Relaxed point defects in In7Ga5O18 (P-62m)

Each is one defect in a periodic cell, named by the atoms that it adds and removes. Nearby atoms may have rearranged, and its site needn't be the most stable one. Unless it was free, the lattice is the bulk crystal's, which may come from another functional.

One O vacancy (Ga15In21O53, charge +2), loosely relaxed in r2SCAN:
89
Lattice="8.7021 5.0241 0 0 10.0483 0 0 0 12.1523" pbc="T T T"
O 7.671 6.845 0.009
O 7.67 13.266 0.006
O 1.875 3.203 0.138
O 1.875 6.858 0.14
O 4.768 8.238 0.119
In 5.818 10.052 0.06
O 4.766 11.865 0.125
O 5.829 3.45 1.975
O 5.829 6.598 1.974
O 8.662 8.402 2.03
O 8.664 11.7 2.029
O 2.936 5.024 2.086
O 8.689 5.024 2.066
O 2.925 8.487 2.153
O 5.711 10.047 2.195
O 2.923 11.612 2.154
In 4.885 8.219 2.943
In 4.885 11.874 2.942
In 1.911 3.343 3.055
In 1.911 6.704 3.052
In 7.721 6.706 3.059
In 1.826 10.048 3.133
In 7.722 13.389 3.061
In 4.85 5.024 3.153
In 7.743 10.048 3.176
O 0.925 1.701 4.121
O 3.861 3.326 4.104
O 0.995 5.024 4.12
O 6.795 5.022 4.135
O 3.86 6.719 4.104
O 0.928 8.344 4.121
O 6.723 8.332 4.101
O 6.721 11.76 4.099
O 2.078 10.044 5.798
O 4.778 8.469 5.924
O 4.777 11.616 5.924
Ga 3.861 3.329 6.049
O 4.824 5.017 6.022
Ga 3.862 6.707 6.049
O 7.725 10.042 5.967
Ga 0.977 1.681 6.056
O 1.939 3.345 6.083
Ga 0.967 5.021 6.06
Ga 6.769 5.018 6.074
O 1.94 6.695 6.088
O 7.737 6.707 6.112
Ga 0.975 8.358 6.057
Ga 6.754 8.38 6.052
Ga 6.752 11.702 6.051
O 7.734 13.375 6.109
Ga 3.868 10.041 6.355
O 1.032 1.595 7.989
O 3.913 3.307 7.994
O 0.939 5.022 7.995
O 6.755 5.02 8.016
O 3.917 6.735 7.994
O 6.732 8.407 8.001
O 1.031 8.451 7.987
O 6.731 11.682 8
O 3.855 10.044 8.187
In 1.939 3.332 8.995
In 1.94 6.714 8.991
In 7.745 6.722 8.996
In 7.744 13.371 8.999
In 4.851 5.022 9.064
In 4.85 8.343 9.149
In 7.757 10.047 9.098
In 4.849 11.748 9.145
In 1.942 10.047 9.21
O 2.879 5.025 10.032
O 0.044 3.33 10.116
O 8.666 5.025 10.05
O 0.045 6.72 10.115
O 5.834 6.701 10.13
O 5.811 10.048 10.125
O 5.831 13.392 10.13
O 2.907 1.723 10.179
O 2.906 8.324 10.179
Ga 5.816 3.378 12.119
In 2.895 5.03 12.135
O 4.968 5.026 12.061
In 8.688 5.031 12.134
Ga 0.012 6.708 12.149
Ga 5.818 6.675 12.118
O 2.085 10.052 12.146
O 7.893 10.055 12.125
Ga 0.012 3.355 12.15
Ga 2.911 8.389 12.151
Ga 2.909 11.717 12.151

One Ga vacancy (Ga14In21O54, charge -3), relaxed in r2SCAN:
89
Lattice="8.7021 5.0241 0 0 10.0483 0 0 0 12.1523" pbc="T T T"
In 0.014 0.219 0.005
In 2.709 4.943 0.003
O 4.856 4.978 0.008
Ga 2.902 8.383 -0.001
O 2.106 10.058 0.009
Ga 2.994 11.721 0
Ga 8.663 11.815 0.002
O 7.951 10.179 0.056
O 5.803 3.351 2.026
O 2.904 8.375 2.037
O 0.025 0.022 2.115
O 2.868 5.048 2.114
O 5.742 6.673 2.052
O 0.02 6.793 2.058
O 5.792 10.016 2.106
O 2.962 11.687 2.053
O 0.009 3.334 2.22
In 1.912 3.318 3.048
In 7.781 10.045 2.995
In 4.824 5.014 3.074
In 1.918 6.727 3.112
In 7.721 6.737 3.059
In 4.827 8.349 3.103
In 1.963 10.055 3.095
In 4.852 11.72 3.083
In 7.729 13.417 3.09
O 3.868 3.344 4.128
O 6.756 5.03 4.132
O 3.855 6.685 4.143
O 0.968 8.403 4.148
O 3.882 10.04 4.144
O 6.781 11.716 4.122
O 1.007 1.631 4.165
O 0.973 5.074 4.155
O 6.722 8.373 4.157
Ga 0.979 1.669 6.082
Ga 3.854 3.346 6.077
O 1.932 3.358 6.068
Ga 0.963 5.038 6.072
O 4.831 5.016 6.084
Ga 6.771 5.032 6.081
O 1.931 6.725 6.066
Ga 3.853 6.694 6.075
O 7.741 6.691 6.064
Ga 0.968 8.386 6.077
O 4.81 8.358 6.071
Ga 6.755 8.361 6.074
O 1.955 10.034 6.09
Ga 3.874 10.037 6.074
O 7.725 10.042 6.094
O 4.838 11.723 6.072
Ga 6.773 11.713 6.069
O 7.728 13.399 6.071
O 0.992 1.645 7.999
O 3.857 3.338 8.024
O 6.765 5.034 8.027
O 0.992 5.074 7.989
O 3.842 6.691 8.004
O 0.959 8.389 8.008
O 6.714 8.352 7.991
O 3.888 10.039 8.005
O 6.773 11.732 8.02
In 4.819 8.347 9.047
In 1.959 10.054 9.039
In 1.908 3.318 9.135
In 4.819 5.013 9.058
In 1.913 6.724 9.056
In 7.714 6.74 9.143
In 7.774 10.047 9.083
In 4.849 11.721 9.07
In 7.728 13.416 9.077
O 8.695 8.393 9.932
O 2.875 5.051 10.042
O 5.807 10.016 10.034
O 0.035 10.063 10.043
O 5.796 3.355 10.125
O 5.718 6.669 10.094
O 0 6.767 10.101
O 2.898 8.382 10.115
O 2.961 11.671 10.095
O 1.939 3.112 12.126
O 7.519 6.831 12.112
O 1.845 6.858 12.147
O 4.753 8.229 12.149
In 5.979 9.935 12.144
O 4.868 11.774 12.148
O 7.677 13.411 12.148
Ga 5.799 3.356 12.151
Ga 5.747 6.626 12.15

One Ga vacancy (Ga14In21O54, charge -2, atomic moments summing to 0.9 μB), loosely relaxed in r2SCAN:
89
Lattice="8.7021 5.0241 0 0 10.0483 0 0 0 12.1523" pbc="T T T"
In 0.009 0.21 0.004
Ga 5.8 3.357 -0.001
In 2.718 4.941 0.004
O 4.861 4.984 0.014
Ga 5.751 6.632 0.001
Ga 2.902 8.382 -0.001
O 2.104 10.06 0.015
O 7.971 10.145 0.049
Ga 2.988 11.72 -0.001
Ga 8.666 11.809 0.001
O 5.761 6.677 2.046
O 0.01 6.775 2.05
O 2.904 8.373 2.03
O 2.953 11.708 2.045
O 5.804 13.397 2.022
O 0.016 0.027 2.112
O 2.864 5.036 2.112
O 5.802 10.02 2.103
O 0.013 3.334 2.218
In 7.768 10.055 3.029
In 1.928 3.325 3.086
In 4.828 5.015 3.065
In 1.92 6.726 3.105
In 7.716 6.72 3.089
In 4.826 8.35 3.096
In 1.962 10.053 3.08
In 4.851 11.723 3.08
In 7.729 13.413 3.088
O 3.876 3.348 4.13
O 6.752 5.023 4.133
O 3.859 6.686 4.137
O 0.969 8.399 4.14
O 3.876 10.042 4.136
O 6.777 11.719 4.126
O 1.001 1.639 4.157
O 0.966 5.064 4.152
O 6.736 8.376 4.15
Ga 0.977 1.669 6.081
Ga 3.862 3.348 6.077
O 1.934 3.356 6.064
Ga 0.963 5.036 6.074
O 4.832 5.021 6.09
Ga 6.769 5.026 6.081
O 1.932 6.718 6.064
Ga 3.857 6.695 6.075
O 7.74 6.69 6.06
Ga 0.967 8.382 6.077
O 4.817 8.362 6.07
Ga 6.758 8.363 6.072
O 1.949 10.037 6.092
Ga 3.872 10.041 6.074
O 7.725 10.044 6.101
O 4.835 11.721 6.07
Ga 6.768 11.718 6.07
O 7.732 13.397 6.069
O 0.985 1.653 8.002
O 3.863 3.338 8.022
O 6.767 5.028 8.025
O 0.99 5.066 7.995
O 3.844 6.695 8.012
O 0.959 8.382 8.016
O 6.725 8.351 7.996
O 3.886 10.042 8.013
O 6.766 11.74 8.019
In 1.958 10.053 9.044
In 7.76 10.058 9.045
In 1.921 3.323 9.097
In 4.823 5.015 9.059
In 1.915 6.724 9.071
In 7.713 6.724 9.11
In 4.819 8.349 9.059
In 4.846 11.725 9.078
In 7.726 13.413 9.083
O 8.694 8.396 9.928
O 0.03 0.022 10.046
O 2.873 5.036 10.046
O 5.818 10.021 10.036
O 5.795 3.359 10.129
O 5.738 6.668 10.102
O 2.897 8.385 10.122
O 2.948 11.691 10.104
O 8.691 11.771 10.108
O 1.895 3.108 12.132
O 1.845 6.852 12.143
O 7.538 6.863 12.117
O 4.755 8.23 12.146
In 5.972 9.944 12.143
O 4.86 11.779 12.145
O 7.679 13.403 12.145

One In vacancy (Ga15In20O54, charge -3), loosely relaxed in r2SCAN:
89
Lattice="8.7021 5.0241 0 0 10.0483 0 0 0 12.1523" pbc="T T T"
O 1.863 6.826 0.005
O 7.616 6.915 0.003
O 7.894 10.054 0.001
O 4.757 11.865 0.007
O 2.916 1.714 2.036
O 0.028 3.392 2.037
O 5.766 3.356 2.036
O 0.019 6.672 2.036
O 5.756 6.698 2.037
O 2.918 8.344 2.036
O 2.902 5.027 2.105
O 0.003 10.046 2.141
O 5.801 10.049 2.098
In 7.748 6.681 2.953
In 1.909 10.051 2.975
In 7.748 13.421 2.977
In 1.925 3.336 3.104
In 4.854 5.025 3.102
In 1.923 6.718 3.096
In 4.826 8.362 3.097
In 7.75 10.051 3.094
In 4.828 11.738 3.088
O 0.977 1.7 4.136
O 3.869 3.35 4.142
O 0.969 5.029 4.143
O 6.743 5.029 4.136
O 3.863 6.697 4.143
O 0.981 8.349 4.14
O 6.78 8.354 4.117
O 3.848 10.051 4.12
O 6.775 11.739 4.121
Ga 0.965 1.671 6.075
O 1.937 3.356 6.068
Ga 3.865 3.352 6.07
Ga 0.969 5.024 6.071
O 4.825 5.023 6.069
Ga 6.772 5.023 6.075
O 1.937 6.691 6.079
Ga 3.865 6.695 6.071
O 7.738 6.692 6.077
Ga 0.963 8.377 6.079
O 4.837 8.379 6.071
Ga 6.778 8.354 6.071
O 1.926 10.047 6.067
Ga 3.845 10.047 6.075
O 7.726 10.046 6.074
O 4.837 11.715 6.08
Ga 6.777 11.74 6.075
O 7.736 13.401 6.066
O 0.983 1.696 8.012
O 3.864 3.356 7.997
O 0.969 5.022 7.998
O 6.744 5.02 8.011
O 3.868 6.697 7.998
O 0.974 8.358 8.015
O 6.778 8.355 8.026
O 3.841 10.046 8.029
O 6.782 11.745 8.028
In 1.924 3.335 9.042
In 4.854 5.026 9.039
In 1.924 6.718 9.032
In 4.826 8.361 9.049
In 7.751 10.05 9.045
In 4.826 11.739 9.039
In 7.748 6.68 9.182
In 1.91 10.051 9.206
In 7.747 13.42 9.208
O 2.901 5.03 10.037
O 8.7 5.033 10.015
O 5.801 10.052 10.044
O 2.927 1.726 10.108
O 0.025 3.39 10.109
O 5.748 3.354 10.108
O 0.031 6.658 10.108
O 5.759 6.698 10.109
O 2.921 8.328 10.109
O 1.866 3.236 12.149
In 2.903 5.031 12.146
Ga 5.842 6.698 12.149
O 4.756 8.241 12.15
Ga 8.689 8.343 12.148
O 2.177 10.054 12.119
In 5.802 10.052 12.146
Ga 2.878 11.699 12.15
Ga 8.687 11.765 12.149
O 7.618 13.198 12.114
Ga 5.842 13.408 12.148
O 4.977 5.028 12.15
Ga 2.877 8.41 12.15

One In vacancy (Ga15In20O54, charge -2, atomic moments summing to 0.9 μB), loosely relaxed in r2SCAN:
89
Lattice="8.7021 5.0241 0 0 10.0483 0 0 0 12.1523" pbc="T T T"
O 1.864 6.825 0.007
O 7.656 6.843 0.008
O 4.758 11.863 0.008
O 2.914 1.695 2.028
O 5.782 3.35 2.028
O 0.013 3.38 2.028
O 0.003 6.68 2.028
O 5.773 6.707 2.028
O 2.92 8.364 2.028
O 2.903 5.025 2.103
O 0.007 10.044 2.14
O 5.802 10.048 2.099
In 7.74 6.695 2.977
In 1.931 10.051 3.003
In 7.738 13.404 3.002
In 1.923 3.332 3.083
In 4.857 5.025 3.081
In 1.922 6.72 3.07
In 4.827 8.361 3.09
In 7.752 10.05 3.086
In 4.827 11.739 3.078
O 0.966 1.684 4.127
O 3.867 3.351 4.136
O 0.973 5.029 4.136
O 6.761 5.03 4.126
O 3.861 6.695 4.136
O 0.974 8.362 4.131
O 6.777 8.359 4.12
O 3.858 10.052 4.124
O 6.771 11.733 4.123
Ga 0.96 1.663 6.076
O 1.931 3.344 6.068
Ga 3.866 3.35 6.071
Ga 0.967 5.023 6.071
O 4.838 5.023 6.07
Ga 6.78 5.023 6.074
O 1.93 6.702 6.083
Ga 3.866 6.696 6.071
O 7.736 6.694 6.082
Ga 0.96 8.384 6.082
O 4.836 8.378 6.07
Ga 6.775 8.36 6.069
O 1.928 10.047 6.066
Ga 3.851 10.048 6.075
O 7.728 10.047 6.074
O 4.837 11.717 6.084
Ga 6.775 11.736 6.074
O 7.737 13.401 6.064
O 0.974 1.679 8.023
O 3.861 3.36 8.004
O 0.972 5.02 8.005
O 6.763 5.019 8.023
O 3.868 6.694 8.005
O 0.964 8.376 8.028
O 6.772 8.364 8.022
O 3.847 10.046 8.027
O 6.78 11.741 8.026
In 4.824 11.743 9.045
In 1.923 3.333 9.066
In 4.856 5.025 9.064
In 1.923 6.719 9.053
In 7.736 6.7 9.147
In 4.825 8.36 9.057
In 7.754 10.05 9.054
In 1.928 10.052 9.181
In 7.737 13.405 9.184
O 2.9 5.03 10.038
O 8.695 5.04 10.025
O 5.801 10.054 10.039
O 2.925 1.706 10.116
O 5.766 3.346 10.115
O 0.007 3.377 10.116
O 0.016 6.669 10.115
O 5.778 6.707 10.115
O 2.919 8.347 10.115
O 1.866 3.236 12.145
In 2.901 5.031 12.145
O 4.975 5.028 12.147
Ga 5.845 6.692 12.147
O 4.759 8.245 12.147
Ga 8.692 8.337 12.147
Ga 2.871 8.41 12.149
O 2.098 10.053 12.121
In 5.802 10.054 12.144
Ga 2.871 11.697 12.149
Ga 8.69 11.771 12.148
O 7.657 13.264 12.12
Ga 5.847 13.413 12.149
O 7.891 10.053 12.151

One interstitial O atom (Ga15In21O55, charge -2), loosely relaxed in r2SCAN:
91
Lattice="8.7021 5.0241 0 0 10.0483 0 0 0 12.1523" pbc="T T T"
Ga 0.04 3.378 0.035
In 2.911 5.022 0.043
Ga 0.044 6.686 0.033
In 5.721 10.06 0.04
O 1.9 6.863 0.075
Ga 2.938 8.512 0.055
Ga 2.941 11.574 0.059
O 7.659 6.88 0.163
O 4.814 12.068 0.21
O 3.793 10.028 0.692
O 5.749 6.717 2.042
O 8.683 11.708 2.047
O 2.748 1.757 2.1
O 0.036 3.419 2.051
O 5.876 3.481 2.08
O 2.928 4.997 2.136
O 2.836 8.304 2.129
O 0.021 10.038 2.1
O 5.949 10.019 2.163
In 4.811 11.75 2.833
In 7.729 6.737 2.987
In 1.916 6.693 3.073
In 4.809 8.395 3.108
In 1.957 10.051 3.141
In 7.738 13.397 3.139
In 1.921 3.346 3.207
In 4.86 5.039 3.195
In 7.761 10.06 3.217
O 3.912 3.291 4.143
O 3.902 10.104 4.123
O 6.718 11.757 4.148
O 0.89 1.667 4.181
O 1.001 5.061 4.185
O 6.822 5.099 4.169
O 3.852 6.705 4.176
O 6.785 8.308 4.17
O 0.953 8.351 4.178
O 1.938 3.345 6.035
O 4.823 5.013 6.01
O 1.947 10.046 6.034
O 7.747 10.044 6.013
Ga 0.985 1.667 6.112
Ga 3.875 3.337 6.082
Ga 0.976 5.019 6.141
Ga 6.766 5.015 6.071
Ga 3.88 6.7 6.106
Ga 0.968 8.38 6.109
O 4.834 8.381 6.055
Ga 6.761 8.382 6.105
Ga 3.865 10.037 6.113
Ga 6.769 11.719 6.07
O 7.739 13.385 6.07
O 1.936 6.694 6.19
O 4.835 11.706 6.216
O 7.749 6.709 6.273
O 3.843 3.385 8.021
O 6.705 4.946 7.959
O 3.921 6.686 8.037
O 0.968 8.413 8.041
O 6.741 8.451 8.045
O 6.828 11.682 8.015
O 1.064 1.662 8.062
O 0.957 4.974 8.064
O 3.833 9.984 8.063
In 7.73 6.703 8.874
In 4.835 11.709 8.95
In 1.946 6.714 9.011
In 7.725 13.365 9.04
In 4.864 5.008 9.103
In 1.954 3.31 9.195
In 4.84 8.339 9.231
In 7.766 10.039 9.193
In 1.931 10.044 9.295
O 8.52 5.051 9.978
O 2.905 5.046 10.087
O 5.927 6.623 10.064
O 0.053 6.707 10.145
O 2.89 8.311 10.122
O 5.805 10.107 10.087
O 5.815 13.364 10.092
O 8.693 8.319 10.151
O 3.033 11.74 10.155
O 1.762 10.059 11.716
O 4.813 8.086 11.88
O 1.895 3.188 12.096
Ga 5.851 3.415 12.095
O 5 5.04 12.09
In 8.543 5.04 12.12
Ga 5.832 6.672 12.147
O 7.873 10.057 12.09
O 7.673 13.234 12.145

One interstitial O atom (Ga15In21O55, charge -1, atomic moments summing to 0.9 μB), loosely relaxed in r2SCAN:
91
Lattice="8.7021 5.0241 0 0 10.0483 0 0 0 12.1523" pbc="T T T"
Ga 0.016 3.379 0.022
In 2.921 5.028 0.028
O 5.008 5.035 0.016
In 8.562 5.029 0.031
Ga 0.019 6.674 0.03
Ga 5.85 6.665 0.011
O 1.878 6.833 0.034
Ga 2.942 8.392 0.006
In 5.704 10.06 0.009
O 7.841 10.052 0.004
Ga 2.944 11.707 0.013
O 7.673 6.868 0.077
O 4.824 12.023 0.123
O 3.637 10.047 0.524
O 0.018 3.385 2.042
O 8.693 11.718 2.039
O 2.799 1.756 2.079
O 5.866 3.427 2.083
O 2.915 5.012 2.124
O 5.803 6.702 2.063
O 2.857 8.301 2.085
O 0.006 10.041 2.126
O 5.828 10.027 2.117
In 4.81 11.76 2.967
In 4.863 5.034 3.141
In 1.917 6.698 3.101
In 7.737 6.731 3.079
In 4.808 8.365 3.12
In 1.964 10.05 3.112
In 7.741 10.054 3.112
In 1.917 3.354 3.17
In 7.737 13.387 3.168
O 3.885 10.084 4.132
O 6.727 11.712 4.139
O 0.93 1.668 4.171
O 3.897 3.331 4.153
O 0.962 5.044 4.162
O 6.8 5.073 4.177
O 3.861 6.689 4.169
O 0.974 8.364 4.167
O 6.775 8.362 4.157
Ga 0.981 1.671 6.108
O 1.936 3.349 6.067
Ga 3.873 3.343 6.089
Ga 0.969 5.02 6.113
O 4.833 5.018 6.089
Ga 6.778 5.02 6.087
O 1.933 6.691 6.146
Ga 3.873 6.698 6.102
Ga 0.974 8.374 6.108
O 4.834 8.38 6.068
Ga 6.766 8.384 6.099
O 1.943 10.046 6.071
Ga 3.869 10.046 6.107
O 7.745 10.045 6.084
Ga 6.765 11.709 6.078
O 7.742 13.374 6.057
O 7.749 6.718 6.196
O 4.834 11.711 6.159
O 3.854 3.362 8.031
O 6.778 4.977 7.995
O 3.896 6.702 8.039
O 6.754 8.413 8.046
O 6.806 11.707 8.029
O 1.034 1.666 8.064
O 0.979 4.995 8.056
O 0.979 8.393 8.052
O 3.853 10.013 8.062
In 1.943 6.705 9.049
In 7.745 6.71 8.969
In 4.844 11.731 9.009
In 1.947 3.332 9.143
In 4.872 5.016 9.058
In 7.763 10.042 9.121
In 7.743 13.367 9.078
In 4.848 8.341 9.164
In 1.959 10.046 9.204
O 8.621 5.041 10.047
O 2.93 5.038 10.084
O 5.887 6.635 10.084
O 0.034 6.685 10.15
O 2.914 8.327 10.143
O 5.805 10.083 10.074
O 5.821 13.399 10.106
O 0.002 3.331 10.154
O 2.988 11.752 10.157
O 1.808 10.052 11.788
O 4.824 8.099 12.01
O 1.877 3.225 12.128
Ga 5.854 3.407 12.13
O 7.678 13.237 12.145

One interstitial Ga atom (Ga16In21O54, charge +3), loosely relaxed in r2SCAN:
91
Lattice="8.7021 5.0241 0 0 10.0483 0 0 0 12.1523" pbc="T T T"
O 4.966 5.024 0.007
Ga 5.764 6.721 0.048
O 7.644 6.81 0.025
O 4.659 8.327 0.023
O 2.348 10.057 0.007
O 7.929 10.051 -0.001
O 4.639 11.759 0.046
O 7.644 13.297 0.016
O 1.891 3.151 0.105
Ga 5.761 3.326 0.056
O 1.89 6.905 0.12
In 0.052 10.053 0.093
Ga 3.63 10.077 1.463
O 5.75 6.746 2.027
O 8.684 8.39 1.993
O 5.471 10.053 1.997
O 8.679 11.713 1.994
O 5.749 13.351 2.029
O 2.876 5.025 2.052
O 0.095 10.05 2.153
O 2.931 8.567 2.27
O 2.922 11.556 2.295
In 1.906 3.348 3.036
In 1.908 6.707 3.023
In 4.835 5.027 3.068
In 7.702 6.711 3.054
In 7.79 10.049 3.1
In 7.704 13.388 3.063
In 4.851 8.28 3.367
In 4.854 11.825 3.385
In 1.828 10.05 3.602
O 0.989 5.027 4.116
O 6.759 5.023 4.089
O 3.786 6.631 4.149
O 6.814 8.416 4.114
O 6.817 11.678 4.117
O 0.885 1.807 4.177
O 3.789 3.425 4.157
O 0.894 8.24 4.171
O 3.949 10.05 4.249
Ga 0.951 5.023 6.031
O 1.877 10.044 5.972
O 7.682 13.408 6.047
Ga 0.892 1.722 6.096
Ga 3.862 3.397 6.095
O 4.862 5.025 6.059
Ga 6.753 5.019 6.115
Ga 3.862 6.652 6.093
O 7.678 6.679 6.057
Ga 0.895 8.321 6.096
O 4.863 8.317 6.058
Ga 6.794 8.366 6.104
Ga 3.9 10.044 6.105
O 7.727 10.045 6.062
Ga 6.797 11.724 6.106
O 4.865 11.774 6.064
O 1.923 3.361 6.192
O 1.924 6.682 6.193
O 0.879 1.659 7.999
O 3.904 3.404 8.02
O 0.893 5.024 7.998
O 3.904 6.645 8.022
O 0.877 8.382 8.002
O 6.823 8.359 8.04
O 3.866 10.043 7.964
O 6.829 11.737 8.042
O 6.781 5.015 8.125
In 1.9 3.375 8.871
In 1.903 6.674 8.877
In 4.873 8.337 8.923
In 1.89 10.044 8.859
In 4.876 11.756 8.908
In 7.763 10.047 9.092
In 4.856 5.022 9.162
In 7.717 6.7 9.173
In 7.717 13.393 9.189
O 2.879 1.679 9.855
O 2.876 8.371 9.873
O 2.845 5.024 10.049
O 5.771 10.05 9.972
O 0.049 3.334 10.157
O 0.052 6.713 10.163
O 5.758 6.76 10.199
O 0.117 10.051 10.164
O 5.748 13.325 10.207
Ga 2.888 1.777 11.643
Ga 2.892 8.283 11.668
In 5.904 10.047 12.013
Ga 0.011 3.319 12.138
In 2.879 5.028 12.122
Ga 0.009 6.736 12.144

One interstitial In atom (Ga15In22O54, charge +3), loosely relaxed in r2SCAN:
91
Lattice="8.7021 5.0241 0 0 10.0483 0 0 0 12.1523" pbc="T T T"
Ga 5.758 6.74 0.048
O 4.658 8.394 0.01
O 8.06 10.052 0.013
O 4.655 11.707 0.012
Ga 5.758 13.361 0.048
O 1.927 3.136 0.079
O 4.976 5.026 0.104
O 1.926 6.918 0.081
In 0.024 10.054 0.082
In 3.8 10.054 1.436
O 0.002 3.316 1.979
O 2.853 5.025 2.035
O 0 6.736 1.978
O 5.764 6.789 2.025
O 5.805 10.045 1.994
O 5.761 13.307 2.025
O 0.086 10.051 2.147
O 2.931 8.463 2.352
O 2.93 11.639 2.356
In 4.839 5.024 2.968
In 1.909 6.697 3.05
In 7.772 10.048 3.007
In 1.908 3.353 3.052
In 7.715 6.707 3.081
In 7.714 13.389 3.08
In 4.883 8.224 3.47
In 4.882 11.874 3.475
In 1.837 10.048 3.574
O 0.952 5.024 4.107
O 6.729 5.02 4.076
O 6.859 8.412 4.14
O 6.857 11.68 4.139
O 0.892 1.784 4.19
O 3.806 3.489 4.17
O 3.807 6.56 4.168
O 0.894 8.262 4.188
O 3.987 10.048 4.195
Ga 0.944 5.022 6.019
O 7.683 6.664 6.047
O 4.865 8.312 5.995
O 1.923 10.045 5.985
O 4.865 11.778 5.997
O 7.686 13.42 6.047
Ga 0.898 1.718 6.092
Ga 3.861 3.414 6.09
Ga 6.756 5.017 6.108
Ga 3.863 6.629 6.088
Ga 0.9 8.324 6.092
Ga 6.812 8.358 6.099
Ga 3.921 10.044 6.081
O 7.724 10.045 6.135
Ga 6.812 11.731 6.1
O 1.924 3.362 6.179
O 4.878 5.021 6.15
O 1.926 6.68 6.178
O 3.911 10.045 7.943
O 0.874 1.663 7.989
O 3.902 3.375 8.008
O 0.924 5.024 7.982
O 3.902 6.671 8.009
O 6.813 8.329 8.036
O 0.875 8.382 7.99
O 6.813 11.764 8.036
O 6.794 5.02 8.134
In 1.894 10.047 8.817
In 1.905 3.367 8.864
In 1.907 6.68 8.867
In 4.88 8.341 8.929
In 4.881 11.753 8.926
In 7.777 10.047 9.016
In 4.854 5.023 9.095
In 7.714 6.694 9.205
In 7.715 13.4 9.207
O 2.886 8.388 9.835
O 2.887 11.71 9.83
O 2.861 5.024 10.034
O 5.817 10.048 9.961
O 0.061 3.342 10.14
O 0.061 6.708 10.142
O 0.115 10.05 10.141
O 5.714 6.754 10.211
O 5.714 13.341 10.212
Ga 2.877 1.746 11.609
Ga 2.877 8.31 11.616
In 6.055 10.05 11.974
Ga 0.056 3.296 12.136
In 2.889 5.028 12.106
Ga 0.055 6.76 12.137
O 7.638 6.821 12.107
O 2.243 10.052 12.092
O 7.639 13.286 12.107

One interstitial In atom (Ga15In22O54, charge +1), loosely relaxed in r2SCAN:
91
Lattice="8.7021 5.0241 0 0 10.0483 0 0 0 12.1523" pbc="T T T"
In 2.911 5.025 0.035
In 5.81 10.049 0.034
O 7.668 6.835 0.217
O 2.104 10.044 0.193
O 7.667 13.264 0.203
O 2.961 1.804 1.967
O 5.665 3.381 1.961
O 0.079 3.49 1.965
O 0.066 6.563 1.967
O 5.668 6.678 1.966
O 2.993 8.246 1.965
O 2.928 5.016 2.102
O 5.822 10.045 2.149
O 0.027 10.043 2.172
In 7.643 6.889 2.633
In 2.17 10.04 2.615
In 7.634 13.211 2.625
In 1.954 3.374 3.109
In 4.823 5.026 3.145
In 1.956 6.675 3.075
In 4.834 8.348 3.186
In 7.771 10.051 3.228
In 4.83 11.75 3.155
O 6.819 8.279 4.092
O 3.784 10.058 4.086
O 6.811 11.823 4.089
O 0.958 1.781 4.16
O 3.867 3.349 4.168
O 1.02 5.035 4.17
O 6.724 5.035 4.153
O 3.853 6.688 4.169
O 1.012 8.276 4.163
In 0.033 10.04 4.561
O 7.735 10.049 5.943
O 4.856 8.388 5.99
Ga 3.86 10.05 6.043
O 4.862 11.707 6.024
Ga 6.798 11.743 6.048
Ga 3.898 3.332 6.119
O 1.991 3.407 6.143
Ga 0.967 5.019 6.116
O 4.786 5.021 6.095
O 7.792 6.61 6.127
Ga 3.899 6.71 6.116
Ga 6.792 8.357 6.052
O 1.835 10.055 6.071
O 7.802 13.491 6.103
Ga 1.053 1.824 6.231
Ga 6.622 5.024 6.234
O 1.991 6.632 6.191
Ga 1.064 8.226 6.226
O 6.794 8.377 7.978
O 3.849 10.037 7.973
O 6.811 11.726 7.977
O 1.011 1.702 8.095
O 3.906 3.335 8.069
O 0.925 5.008 8.064
O 6.728 5.015 8.102
O 3.926 6.716 8.066
O 1.003 8.354 8.09
In 7.735 6.724 9.027
In 4.853 11.717 9.046
In 7.739 13.372 9.045
In 1.947 3.343 9.142
In 1.951 6.696 9.092
In 4.852 8.376 9.078
In 1.976 10.046 9.066
In 7.75 10.047 9.13
In 4.86 5.022 9.196
O 0.009 0.005 10.048
O 5.797 10.056 10.039
O 2.895 5.035 10.077
O -0.001 6.749 10.146
O 5.879 6.735 10.149
O 8.681 8.32 10.148
O 2.902 8.406 10.145
O 2.916 11.673 10.147
O 5.869 13.353 10.149
O 4.983 5.025 12.005
O 7.869 10.05 12.013
Ga 2.929 1.703 12.1
O 1.873 3.23 12.065
Ga 5.776 3.343 12.105
Ga 0.021 3.381 12.109
Ga 0.023 6.669 12.104
Ga 5.78 6.706 12.109
O 1.872 6.82 12.12
Ga 2.932 8.341 12.095
O 4.782 8.265 12.075
In 0.009 10.051 12.096
O 4.778 11.832 12.108
